Relaxed surfaces of Y3Si6N11 (P4bm)

Miller indices refer to the conventional cell with roughly a = 9.9 Å, c = 4.9 Å. A slab's termination, or an adsorbate's site, needn't be the most stable one. Unless it was free, the lattice is the bulk crystal's, which may come from another functional.

A (111) slab (66 N, 36 Si and 18 Y atoms), relaxed in r2SCAN with the first 42 atoms held:
120
Lattice="11.0239 0 0 2.1341 10.8154 0 0 0 27.2604" pbc="T T F"
N 6.469 8.06 11.637
N 4.715 10.194 11.637
Y 7.24 10.482 11.989
N 5.996 3.159 12.285
N 10.839 10.679 12.285
Si 10.294 0.564 12.477
Si 6.991 4.582 12.477
Si 1.103 5.438 12.724
N 1.174 3.707 12.788
N 10.443 5.842 12.788
N 5.83 5.715 13.073
Si 5.849 7.418 13.113
Si 3.965 9.71 13.113
N 2.29 10.021 13.073
N 3.864 1.868 13.419
Y 3.908 4.433 13.445
Y 11.685 8.383 13.445
N 9.16 8.837 13.419
N 4.26 8.032 13.5
N 10.274 1.743 13.705
Si 5.548 2.189 13.673
N 8.144 4.335 13.705
Si 9.8 10.427 13.673
N 6.541 0.846 13.798
N 2.096 6.253 13.798
Si 11.436 2.949 14.137
Si 9.552 5.241 14.137
N 6.735 7.895 14.518
N 4.605 10.487 14.518
Si 3.221 7.178 14.623
Si 2.973 1.279 14.774
Si 8.41 8.076 14.774
Y 8.353 2.335 14.901
N 5.619 3.31 14.993
N 10.914 10.279 14.993
N 1.565 2.21 15.15
N 10.441 4.051 15.057
N 9.05 6.516 15.15
Y 0.178 0.146 15.388
Y 6.757 5.554 15.388
N 4.335 6.306 15.624
N 2.581 8.44 15.624
N 5.633 0.1 8.084
N 11.018 1.334 8.295
N 7.886 5.144 8.297
Si 1.427 2.079 8.615
Si 8.895 6.405 8.616
N 2.599 0.92 8.721
N 7.987 7.78 8.721
Si 4.21 0.518 9.047
N 3.61 5.551 8.992
N 1.7 7.874 8.992
Si 7.903 9.438 9.048
Si 3.143 7.114 9.144
Y 7.026 1.244 9.302
Y 5.998 6.107 9.39
Y 2.707 10.11 9.391
N 1.492 3.47 9.53
N 6.165 3.539 9.513
N 10.274 6.196 9.528
N 11.244 10.771 9.511
Si 9.941 1.447 9.618
Si 7.789 4.066 9.619
N 4.361 8.115 9.581
N 6.382 9.777 9.719
N 8.924 2.804 9.757
Si 2.622 4.665 10.075
Si 11.662 7.076 10.075
N 4.77 1.417 10.461
N 8.892 9.816 10.461
Si 5.342 8.922 10.673
Si 5.133 3.063 10.775
Y 10.558 4.146 10.849
Si 10.577 9.852 10.775
N 11.004 1.22 11.016
N 7.773 5.151 11.019
N 1.498 5.761 10.974
N 3.678 3.889 11.164
N 11.103 8.262 11.161
Y 2.368 1.882 11.482
Y 8.885 7.367 11.486
Y 5.098 8.794 16.047
N 3.911 1.364 16.224
N 8.687 8.958 16.264
Si 4.838 2.806 16.454
Si 10.338 9.557 16.464
N 10.062 1.93 16.733
Si 10.066 3.647 16.729
N 8.423 4.186 16.907
N 11.134 8.112 16.909
N 3.635 3.927 17.066
Si 3.693 5.641 17.099
Si 1.799 7.951 17.076
N 1.821 0.045 17.367
N 2.116 6.262 17.385
Y 1.73 2.5 17.471
Y 9.398 6.618 17.506
N 6.069 2.642 17.636
N 7.065 7.12 17.552
Si 3.504 0.475 17.739
N 6.439 9.843 17.713
N 10.598 10.677 17.725
N 11.263 4.236 17.769
Si 7.697 8.771 17.765
Si 9.437 1.223 18.229
Si 7.526 3.46 18.241
Si 11.895 5.652 18.35
N 2.248 8.859 18.443
N 4.605 5.982 18.504
Si 2.777 10.407 18.485
Si 6.244 6.064 18.562
Y 6.558 0.569 18.678
N 3.621 1.676 18.924
N 8.232 2.134 19.027
N 8.834 8.94 18.981
N 10.768 0.763 19.187
Y 4.647 3.63 19.173
N 6.881 4.698 19.245
N 10.973 6.605 19.281
Y 11.037 8.815 19.321

A (110) slab (44 N, 24 Si and 12 Y atoms), relaxed in r2SCAN with the first 32 atoms held:
80
Lattice="4.8503 0 0 0 14 0 0 0 29.3" pbc="T T F"
N 0.985 1.011 12.531
N 0.985 5.989 12.531
Si 2.704 0.899 12.634
Si 2.704 6.101 12.634
N 3.296 7.713 12.827
Si 0.338 10.5 12.818
N 3.296 13.287 12.827
N 3.499 10.5 13.283
N 0.985 9.119 13.639
N 0.985 11.881 13.639
Y 0.06 3.5 13.707
Si 2.704 9.016 13.751
Si 2.704 11.984 13.751
N 3.296 1.823 13.937
N 3.296 5.177 13.937
Y 4.848 0 14.65
Y 4.848 7 14.65
N 3.296 8.823 15.363
N 3.296 12.177 15.363
Si 2.704 2.016 15.549
Si 2.704 4.984 15.549
Y 0.06 10.5 15.593
N 0.985 2.119 15.661
N 0.985 4.881 15.661
N 3.499 3.5 16.017
N 3.296 0.713 16.473
Si 0.338 3.5 16.482
N 3.296 6.287 16.473
Si 2.704 7.899 16.666
Si 2.704 13.101 16.666
N 0.985 8.011 16.769
N 0.985 12.989 16.769
Y 0.222 0.153 8.004
N 3.601 1.657 8.236
N 3.085 4.794 8.372
Y 0.083 3.944 8.548
N 0.899 11.963 8.748
Si 2.468 8.934 9.01
N 0.853 9.074 8.988
N 3.347 10.439 8.969
Si 2.521 11.904 9.034
N 3.205 7.563 9.405
N 3.362 13.264 9.387
Si 0.199 10.53 9.456
Si 2.841 0.982 9.585
Si 2.657 5.891 9.554
N 1.127 1.009 9.812
N 0.942 5.833 9.803
Y 0.028 7.79 10.963
N 3.554 1.307 11.131
Si 0.366 1.846 11.147
N 3.489 5.63 11.15
N 0.364 10.711 11.137
Si 0.314 5.129 11.207
N 0.472 3.474 11.268
Y 0.139 13.063 11.327
Y 0.139 6.063 17.973
N 0.472 10.474 18.032
Si 0.314 12.129 18.093
N 0.364 3.711 18.163
N 3.554 8.307 18.169
Si 0.366 8.846 18.153
N 3.489 12.63 18.15
Y 0.028 0.79 18.337
N 1.127 8.009 19.488
N 0.942 12.833 19.497
Si 2.841 7.982 19.715
Si 2.657 12.891 19.746
Si 0.199 3.53 19.845
N 3.205 0.563 19.896
N 3.362 6.264 19.913
Si 2.468 1.934 20.29
N 0.853 2.074 20.312
N 3.347 3.439 20.331
Si 2.521 4.904 20.266
N 0.899 4.963 20.552
Y 0.083 10.944 20.752
N 3.085 11.794 20.928
N 3.601 8.657 21.064
Y 0.222 7.153 21.296

A (111) slab (66 N, 36 Si and 18 Y atoms), relaxed in r2SCAN with the first 43 atoms held:
120
Lattice="11.0239 0 0 2.1341 10.8154 0 0 0 26.9645" pbc="T T F"
Y 7.24 10.482 11.341
N 5.996 3.159 11.637
N 10.839 10.679 11.637
Si 10.294 0.564 11.828
Si 6.991 4.582 11.828
N 1.174 3.707 12.14
Si 1.103 5.438 12.075
N 10.443 5.842 12.14
N 5.83 5.715 12.425
N 2.29 10.021 12.425
Si 5.849 7.418 12.465
Si 3.965 9.71 12.465
N 3.864 1.868 12.771
Y 3.908 4.433 12.797
Y 11.685 8.383 12.797
N 9.16 8.837 12.771
N 4.26 8.032 12.852
Si 5.548 2.189 13.025
Si 9.8 10.427 13.025
N 6.541 0.846 13.149
N 10.274 1.743 13.057
N 8.144 4.335 13.057
N 2.096 6.253 13.149
Si 11.436 2.949 13.489
Si 9.552 5.241 13.489
N 6.735 7.895 13.869
N 4.605 10.487 13.869
Si 3.221 7.178 13.975
Si 2.973 1.279 14.125
Si 8.41 8.076 14.125
Y 8.353 2.335 14.253
N 5.619 3.31 14.344
N 10.914 10.279 14.344
N 10.441 4.051 14.409
N 1.565 2.21 14.501
N 9.05 6.516 14.501
Y 0.178 0.146 14.739
Y 6.757 5.554 14.739
N 4.335 6.306 14.975
N 2.581 8.44 14.975
Y 5.106 8.728 15.328
N 3.862 1.405 15.624
N 8.705 8.925 15.624
N 10.825 1.358 7.636
N 7.872 4.949 7.636
N 2.38 0.868 8.024
Si 1.21 2.078 8.034
Si 8.852 6.193 8.034
N 7.892 7.574 8.024
N 3.539 5.515 8.343
N 1.65 7.812 8.343
Si 3.106 7.084 8.51
Y 5.918 5.935 8.631
Y 2.523 10.064 8.631
Si 3.817 0.595 8.731
Si 7.901 9.037 8.731
N 6.414 9.803 8.831
N 1.435 3.442 8.936
N 5.974 3.691 8.889
N 10.233 6.149 8.936
N 4.343 8.1 8.884
N 11.357 10.554 8.889
Si 9.735 1.364 8.987
Si 7.668 3.879 8.987
N 8.845 2.74 9.289
Si 2.57 4.645 9.457
Si 11.634 7.03 9.457
N 4.582 1.44 9.896
N 8.879 9.624 9.896
Si 5.318 8.902 9.963
Si 5.082 3.079 10.15
Si 10.583 9.798 10.15
Y 10.432 4.044 10.272
N 1.493 5.758 10.348
N 10.952 1.244 10.363
N 7.785 5.097 10.363
N 3.61 3.884 10.568
N 11.089 8.198 10.568
Y 2.238 1.949 10.941
Y 8.925 7.226 10.941
N 6.465 8.076 10.954
N 4.73 10.187 10.954
Si 4.86 2.814 15.812
Si 10.281 9.631 15.812
Si 9.981 3.674 16.096
N 10.098 1.95 16.196
N 8.312 4.122 16.196
N 3.708 3.967 16.378
Si 3.683 5.66 16.435
Si 1.821 7.925 16.435
N 11.189 8.278 16.378
N 2.113 6.267 16.784
N 1.726 0.248 16.863
Y 1.772 2.714 16.877
Y 9.585 6.621 16.877
N 7.157 7.053 16.863
N 8.184 0.012 16.988
N 6.041 2.619 16.988
N 6.358 9.757 16.992
Si 3.482 0.45 17.097
N 10.976 4.491 17.144
Si 7.695 8.736 17.097
Si 9.269 1.22 17.583
Si 7.436 3.449 17.583
N 4.6 6.234 17.837
N 2.562 8.714 17.837
Si 6.258 6.087 17.881
Si 2.739 10.369 17.881
Si 12.057 5.38 18.042
Y 6.356 0.694 18.12
N 3.817 1.52 18.35
N 8.809 8.858 18.35
N 8.179 2.192 18.454
N 10.346 0.294 18.572
Y 4.377 3.645 18.637
N 6.736 4.686 18.572
Y 11.002 8.997 18.637
N 2.308 4.565 18.838
N 11.504 6.789 18.838
Y 2.821 6.849 19.109

A (001) slab (66 N, 36 Si and 18 Y atoms), relaxed in r2SCAN with the first 52 atoms held:
120
Lattice="9.8995 0 0 0 9.8995 0 0 0 29.9129" pbc="T T F"
Y 0 0 12.5
Y 4.95 4.95 12.5
Y 3.142 1.808 12.562
Y 8.092 3.142 12.562
Y 1.808 6.758 12.562
Y 6.758 8.092 12.562
Si 6.129 1.179 12.84
Si 1.179 3.771 12.84
Si 8.72 6.129 12.84
Si 3.771 8.72 12.84
N 4.95 0 12.991
N 0 4.95 12.991
N 7.687 0.783 13.488
N 0.783 2.213 13.488
N 5.733 2.737 13.488
N 2.737 4.166 13.488
N 7.162 5.733 13.488
N 4.166 7.162 13.488
N 9.116 7.687 13.488
N 2.213 9.116 13.488
Si 7.838 0.79 15.206
Si 0.79 2.062 15.206
Si 5.74 2.888 15.206
Si 2.888 4.16 15.206
Si 7.011 5.74 15.206
Si 4.16 7.011 15.206
Si 9.11 7.838 15.206
Si 2.062 9.11 15.206
N 1.793 0.785 15.798
N 9.115 1.793 15.798
N 4.165 3.157 15.798
N 6.743 4.165 15.798
N 3.157 5.734 15.798
N 5.734 6.743 15.798
N 0.785 8.106 15.798
N 8.106 9.115 15.798
N 6.458 1.508 16.001
N 1.508 3.441 16.001
N 8.391 6.458 16.001
N 3.441 8.391 16.001
Y 0 0 17.351
Y 3.142 1.808 17.413
Y 8.092 3.142 17.413
Y 4.95 4.95 17.351
Y 1.808 6.758 17.413
Y 6.758 8.092 17.413
Si 6.129 1.179 17.69
Si 1.179 3.771 17.69
Si 8.72 6.129 17.69
Si 3.771 8.72 17.69
N 4.95 0 17.841
N 0 4.95 17.841
Si 6.02 1.4 7.717
N 9.811 4.88 7.707
N 5.106 9.816 7.758
Y 4.931 4.784 7.916
Si 1.207 3.959 8.244
Si 8.797 6.066 8.216
Si 3.823 8.847 8.191
Y 8.258 3.06 8.497
N 7.445 0.823 8.644
N 0.593 2.486 8.649
N 2.779 4.331 8.616
N 7.233 5.486 8.586
N 4.485 7.29 8.583
N 8.934 7.644 8.621
N 2.305 9.171 8.621
N 5.664 2.859 8.693
Y 6.69 8.45 8.767
Si 7.783 0.809 10.316
Si 0.8 2.061 10.294
Si 4.17 7.047 10.301
Si 9.158 7.841 10.309
Si 2.047 9.138 10.265
Si 5.676 2.87 10.396
Si 2.905 4.18 10.365
Si 7.045 5.705 10.355
N 9.047 1.873 10.81
N 5.819 6.827 10.82
N 8.007 9.082 10.813
N 6.755 4.143 10.928
N 3.249 5.746 10.934
N 0.775 8.145 10.944
N 1.728 0.79 10.95
N 4.144 3.183 11.009
N 1.491 3.476 11.115
N 8.441 6.427 11.106
N 3.447 8.408 11.125
N 6.422 1.5 11.152
N 2.757 4.137 18.237
N 7.677 0.744 18.312
N 0.778 2.179 18.313
N 5.8 2.797 18.266
N 7.185 5.67 18.303
N 4.221 7.157 18.314
N 9.081 7.715 18.303
N 2.171 9.057 18.325
Si 5.595 2.947 20.007
Si 2.815 4.038 19.993
Si 7.103 5.705 20.038
Si 8.988 7.808 20.044
Si 7.721 0.799 20.066
Si 0.767 2.067 20.069
Si 4.049 6.868 20.07
Si 2.055 8.957 20.075
N 3.935 2.794 20.341
N 2.852 5.708 20.439
N 9.111 1.655 20.647
N 5.573 6.165 20.613
N 1.772 0.686 20.698
N 6.273 1.501 20.686
N 1.298 3.563 20.683
N 6.186 4.442 20.712
N 8.547 6.274 20.691
N 0.713 8.025 20.689
N 3.587 8.435 20.704
N 8.058 9.102 20.663
Y 4.224 0.677 21.06
Y 0.737 5.619 21.175
Y 9.794 9.875 21.835

A (101) slab (66 N, 36 Si and 18 Y atoms), relaxed in r2SCAN with the first 50 atoms held:
120
Lattice="9.8995 0 0 0 11.0239 0 0 0 29.0218" pbc="T T F"
Y 1.808 1.473 11.921
Si 0.79 7.309 12.006
N 4.165 8.553 12.055
N 1.508 8.898 12.112
N 9.116 2.715 12.343
Si 8.72 1.031 12.447
N 4.166 2.244 12.574
Si 7.838 6.167 12.565
N 9.115 7.328 12.655
Y 4.95 10.846 12.661
N 6.458 7.162 12.963
N 0 0.038 13.101
N 1.793 6.423 13.099
N 7.162 0.96 13.202
Si 2.062 4.748 13.26
Y 8.092 9.25 13.512
Si 1.179 9.937 13.484
Si 9.11 3.606 13.82
N 8.106 5.014 13.789
N 2.737 10.577 13.892
Y 3.142 8.052 14.099
Si 4.16 2.864 14.183
N 0.785 4.108 14.233
N 3.441 4.453 14.29
N 5.733 9.294 14.521
Si 6.129 7.61 14.624
Si 7.011 1.722 14.743
N 5.734 2.883 14.833
Y 0 6.401 14.838
N 0.783 8.823 14.751
N 8.391 2.717 15.141
N 3.157 1.978 15.277
N 4.95 6.617 15.279
Si 2.888 0.304 15.438
N 7.687 7.539 15.38
Y 6.758 4.805 15.689
Si 3.771 5.492 15.662
N 6.743 0.569 15.967
Si 5.74 10.185 15.998
N 2.213 6.132 16.07
Y 1.808 3.607 16.276
Si 0.79 9.443 16.361
N 4.165 10.687 16.411
N 1.508 0.008 16.468
N 9.116 4.849 16.699
Si 8.72 3.165 16.802
N 4.166 4.378 16.929
Si 7.838 8.301 16.921
Y 4.95 1.956 17.016
N 9.115 9.462 17.011
N 1.995 3.627 7.72
Si 1.169 5.051 7.838
N 2.071 6.427 7.943
N 9.485 0.465 8.111
N 9.428 5.148 8.208
Si 7.972 4.34 8.441
N 0.096 8.517 8.369
Si 9.125 9.928 8.411
N 6.66 5.371 8.52
Y 4.207 7.009 8.567
Si 2.005 2.642 9
Si 1.357 7.597 9.045
N 7.601 9.52 9.019
N 8.087 2.909 9.271
Si 9.127 1.497 9.368
Y 8.294 7.276 9.409
N 2.824 8.347 9.558
N 0.737 2.167 9.942
N 3.432 2.312 9.873
Si 4.151 0.797 10.062
N 5.763 0.648 10.214
Si 6.204 5.459 10.223
N 5.74 7.116 10.221
Si 7.097 10.506 10.312
N 0.607 6.736 10.385
Y 0.006 4.349 10.735
N 8.353 0.67 10.753
N 5.165 4.291 10.84
N 3.096 10.836 10.855
N 7.754 5.376 11.028
Si 2.901 9.116 11.072
Y 6.796 2.641 11.288
Si 3.818 3.441 11.309
N 6.711 9.487 11.623
N 2.223 3.951 11.713
Si 5.727 8.056 11.657
N 6.446 9.307 17.328
N 0.11 2.268 17.388
N 1.833 8.568 17.381
N 7.204 3.063 17.647
Si 2.051 6.914 17.605
Si 1.116 1.009 17.859
Y 8.175 0.28 18.005
N 8.021 7.054 18.023
Si 9.061 5.719 18.205
N 2.732 1.61 18.284
Si 4.156 5.037 18.522
N 0.727 6.304 18.518
Y 3.041 10.068 18.539
N 3.416 6.572 18.631
N 5.892 0.384 19.04
N 0.566 10.957 19.014
Si 6.173 9.657 19.083
Si 7.121 3.881 19.212
N 5.71 4.944 19.205
Y 0.043 8.82 19.292
N 8.385 4.97 19.601
N 4.824 8.807 19.615
Si 3.122 2.422 19.662
N 3.087 4.09 19.665
Y 6.803 6.984 19.839
N 7.658 9.241 19.771
Si 5.671 1.527 20.223
Si 3.737 7.645 20.165
N 2.108 8.16 20.341
Y 1.763 5.922 20.406
N 6.672 2.807 20.502
N 4.132 1.851 20.851
Y 4.865 4.305 21.234
N 4.236 6.373 21.21
